Relaxed surfaces of MnGaNi2 (P4/mmm)

Miller indices refer to the conventional cell with roughly a = 3.9 Å, c = 3.2 Å. A slab's termination, or an adsorbate's site, needn't be the most stable one. Unless it was free, the lattice is the bulk crystal's, which may come from another functional.

A (111) slab (5 Ga, 5 Mn and 10 Ni atoms, net moment 23.7 μB), relaxed in r2SCAN:
20
Lattice="5.0443 0 0 2.1235 4.5755 0 0 0 22.6369" pbc="T T F"
Ga 1.301 0.83 7.041
Mn 4.855 3.099 7.041
Ni 3.834 0.81 7.272
Ni 2.349 3.136 7.272
Mn 2.884 1.841 9.23
Ni 5.424 1.86 9.22
Ni 3.971 4.137 9.22
Ga 6.479 4.136 9.267
Mn 0.797 0.509 11.318
Ni 3.319 0.509 11.318
Ni 1.859 2.797 11.318
Ga 4.381 2.797 11.318
Ga 2.284 1.458 13.369
Ni 4.792 1.457 13.417
Ni 3.339 3.733 13.417
Mn 5.878 3.752 13.407
Ni 2.805 0.207 15.364
Ni 1.369 2.457 15.364
Ga 0.294 0.187 15.595
Mn 3.908 2.494 15.596

A (111) slab with C added as an adsorbate (1 C, 15 Ga, 15 Mn and 30 Ni atoms, net moment 69.2 μB), relaxed in r2SCAN with the first 36 atoms held:
61
Lattice="7.1678 4.5755 0 -0.7973 9.1511 0 0 0 22.6369" pbc="T T F"
Ga 1.301 0.83 5.791
Mn -0.189 3.099 5.791
Mn 4.855 3.099 5.791
Ga 3.424 5.406 5.791
Mn 1.934 7.675 5.791
Ga 5.548 9.982 5.791
Ni 2.349 3.136 6.022
Ni 0.913 5.386 6.022
Ni 5.957 5.386 6.022
Ni -0.572 7.712 6.022
Ni 4.473 7.712 6.022
Ni 3.036 9.962 6.022
Mn 2.884 1.841 7.98
Ni 0.38 1.86 7.97
Ga 1.434 4.136 8.017
Ni 3.971 4.137 7.97
Ga 6.479 4.136 8.017
Mn -0.037 6.417 7.98
Ni 2.503 6.436 7.97
Mn 5.008 6.417 7.98
Ni 1.05 8.712 7.97
Ga 3.558 8.711 8.017
Ni 6.094 8.712 7.97
Ni 4.627 11.012 7.97
Mn 0.797 0.509 10.068
Ni 1.859 2.797 10.068
Ga 4.381 2.797 10.068
Ni 0.399 5.084 10.068
Mn 2.921 5.084 10.068
Ni 5.443 5.084 10.068
Ga 1.46 7.372 10.068
Ni 3.983 7.372 10.068
Ga 6.505 7.372 10.068
Ni 2.522 9.66 10.068
Mn 5.044 9.66 10.068
Ni 6.106 11.948 10.068
Ga 2.286 1.459 12.121
Mn 5.871 3.748 12.147
Ga 4.395 6.048 12.108
Ga 6.539 10.592 12.108
Mn 0.845 3.732 12.168
Ni 3.349 3.728 12.152
Ni 1.866 6.03 12.156
Ni 6.911 6.035 12.193
Ni 0.418 8.304 12.193
Mn 2.944 8.346 12.168
Ni 5.457 8.305 12.156
Ni 3.994 10.619 12.152
Ni -0.121 4.743 14.117
Ni 4.869 4.804 14.096
Ni 3.454 7.045 14.117
Ni 5.61 11.546 14.096
Ni 1.287 2.339 14.216
Ni 1.866 9.334 14.216
Ga 0.133 0.085 14.317
Mn 3.96 2.528 14.317
Ga 2.397 4.755 14.311
Ga 4.525 9.324 14.311
Mn 0.954 7.01 14.364
Mn 5.963 7.065 14.364
C 2.662 1.699 15.207

A (111) slab with C added as an adsorbate (1 C, 15 Ga, 15 Mn and 30 Ni atoms, net moment 70.5 μB), relaxed in r2SCAN with the first 36 atoms held:
61
Lattice="7.1678 4.5755 0 -0.7973 9.1511 0 0 0 22.6369" pbc="T T F"
Ga 1.301 0.83 5.791
Mn -0.189 3.099 5.791
Mn 4.855 3.099 5.791
Ga 3.424 5.406 5.791
Mn 1.934 7.675 5.791
Ga 5.548 9.982 5.791
Ni 2.349 3.136 6.022
Ni 0.913 5.386 6.022
Ni 5.957 5.386 6.022
Ni -0.572 7.712 6.022
Ni 4.473 7.712 6.022
Ni 3.036 9.962 6.022
Mn 2.884 1.841 7.98
Ni 0.38 1.86 7.97
Ga 1.434 4.136 8.017
Ni 3.971 4.137 7.97
Ga 6.479 4.136 8.017
Mn -0.037 6.417 7.98
Ni 2.503 6.436 7.97
Mn 5.008 6.417 7.98
Ni 1.05 8.712 7.97
Ga 3.558 8.711 8.017
Ni 6.094 8.712 7.97
Ni 4.627 11.012 7.97
Mn 0.797 0.509 10.068
Ni 1.859 2.797 10.068
Ga 4.381 2.797 10.068
Ni 0.399 5.084 10.068
Mn 2.921 5.084 10.068
Ni 5.443 5.084 10.068
Ga 1.46 7.372 10.068
Ni 3.983 7.372 10.068
Ga 6.505 7.372 10.068
Ni 2.522 9.66 10.068
Mn 5.044 9.66 10.068
Ni 6.106 11.948 10.068
Ga 2.285 1.485 12.091
Mn 0.813 3.748 12.14
Ga 4.433 6.023 12.091
Ga 6.547 10.619 12.111
Mn 5.068 12.886 12.14
Ni 3.33 3.739 12.158
Ni 1.871 6 12.173
Ni 6.917 6.022 12.158
Ni 0.389 8.322 12.173
Ni 5.448 8.316 12.152
Ni 3.995 10.592 12.152
Mn 2.938 8.316 12.271
Ni 1.248 2.474 14.111
Ni 4.893 4.666 14.111
Ni -0.164 4.774 14.101
Ni 5.588 11.568 14.101
Ni 3.532 6.657 14.19
Ni 1.684 9.553 14.19
Mn 3.853 2.476 14.325
Mn 5.992 7.028 14.325
Ga 0.128 0.131 14.375
Ga 2.296 4.636 14.375
Mn 0.989 7.071 14.373
Ga 4.56 9.351 14.394
C 2.75 8.196 14.533

A (111) slab with CO added as an adsorbate (1 C, 15 Ga, 15 Mn, 30 Ni and 1 O atoms, net moment 70.8 μB), relaxed in r2SCAN with the first 36 atoms held:
62
Lattice="7.1678 4.5755 0 -0.7973 9.1511 0 0 0 22.6369" pbc="T T F"
Ga 1.301 0.83 5.791
Mn -0.189 3.099 5.791
Mn 4.855 3.099 5.791
Ga 3.424 5.406 5.791
Mn 1.934 7.675 5.791
Ga 5.548 9.982 5.791
Ni 2.349 3.136 6.022
Ni 0.913 5.386 6.022
Ni 5.957 5.386 6.022
Ni -0.572 7.712 6.022
Ni 4.473 7.712 6.022
Ni 3.036 9.962 6.022
Mn 2.884 1.841 7.98
Ni 0.38 1.86 7.97
Ga 1.434 4.136 8.017
Ni 3.971 4.137 7.97
Ga 6.479 4.136 8.017
Mn -0.037 6.417 7.98
Ni 2.503 6.436 7.97
Mn 5.008 6.417 7.98
Ni 1.05 8.712 7.97
Ga 3.558 8.711 8.017
Ni 6.094 8.712 7.97
Ni 4.627 11.012 7.97
Mn 0.797 0.509 10.068
Ni 1.859 2.797 10.068
Ga 4.381 2.797 10.068
Ni 0.399 5.084 10.068
Mn 2.921 5.084 10.068
Ni 5.443 5.084 10.068
Ga 1.46 7.372 10.068
Ni 3.983 7.372 10.068
Ga 6.505 7.372 10.068
Ni 2.522 9.66 10.068
Mn 5.044 9.66 10.068
Ni 6.106 11.948 10.068
Ga 2.287 1.46 12.105
Mn 5.864 3.743 12.146
Ga 4.4 6.045 12.103
Ga 6.538 10.598 12.103
Mn 0.834 3.742 12.175
Ni 3.333 3.731 12.153
Ni 1.865 6.031 12.161
Ni 6.927 6.034 12.191
Ni 0.424 8.319 12.191
Mn 2.948 8.333 12.176
Ni 5.458 8.304 12.161
Ni 3.991 10.603 12.153
Ni -0.102 4.791 14.122
Ni 4.887 4.816 14.098
Ni 3.505 7.041 14.122
Ni 5.628 11.557 14.098
Ni 1.399 2.373 14.213
Ni 1.943 9.422 14.215
Ga 0.155 0.099 14.291
Mn 3.961 2.528 14.317
Ga 2.406 4.771 14.33
Ga 4.543 9.325 14.331
Mn 1 7.062 14.355
Mn 6.029 7.085 14.355
C 1.532 10.637 15.618
O 2.358 1.512 16.791

A (111) slab (15 Ga, 15 Mn and 30 Ni atoms, net moment 71.1 μB), relaxed in r2SCAN with the first 36 atoms held:
60
Lattice="7.1678 4.5755 0 -0.7973 9.1511 0 0 0 22.6369" pbc="T T F"
Ga 1.301 0.83 5.791
Mn -0.189 3.099 5.791
Mn 4.855 3.099 5.791
Ga 3.424 5.406 5.791
Mn 1.934 7.675 5.791
Ga 5.548 9.982 5.791
Ni 2.349 3.136 6.022
Ni 0.913 5.386 6.022
Ni 5.957 5.386 6.022
Ni -0.572 7.712 6.022
Ni 4.473 7.712 6.022
Ni 3.036 9.962 6.022
Mn 2.884 1.841 7.98
Ni 0.38 1.86 7.97
Ga 1.434 4.136 8.017
Ni 3.971 4.137 7.97
Ga 6.479 4.136 8.017
Mn -0.037 6.417 7.98
Ni 2.503 6.436 7.97
Mn 5.008 6.417 7.98
Ni 1.05 8.712 7.97
Ga 3.558 8.711 8.017
Ni 6.094 8.712 7.97
Ni 4.627 11.012 7.97
Mn 0.797 0.509 10.068
Ni 1.859 2.797 10.068
Ga 4.381 2.797 10.068
Ni 0.399 5.084 10.068
Mn 2.921 5.084 10.068
Ni 5.443 5.084 10.068
Ga 1.46 7.372 10.068
Ni 3.983 7.372 10.068
Ga 6.505 7.372 10.068
Ni 2.522 9.66 10.068
Mn 5.044 9.66 10.068
Ni 6.106 11.948 10.068
Ga 2.281 1.456 12.12
Ga 4.406 6.032 12.117
Ga 6.529 10.608 12.117
Ni 3.339 3.733 12.172
Mn 0.835 3.753 12.155
Mn 5.879 3.753 12.157
Ni 1.871 6.034 12.171
Ni 6.915 6.033 12.171
Ni 0.419 8.309 12.171
Mn 2.958 8.329 12.156
Ni 5.463 8.309 12.171
Ni 3.994 10.609 12.172
Ni 1.405 2.473 14.115
Ni -0.089 4.807 14.113
Ni 4.955 4.811 14.116
Ni 3.526 7.047 14.114
Ni 2.037 9.386 14.117
Ni 5.653 11.621 14.115
Ga 0.322 0.206 14.344
Ga 2.441 4.78 14.347
Ga 4.566 9.353 14.347
Mn 3.942 2.516 14.357
Mn 1.018 7.09 14.354
Mn 6.062 7.089 14.354
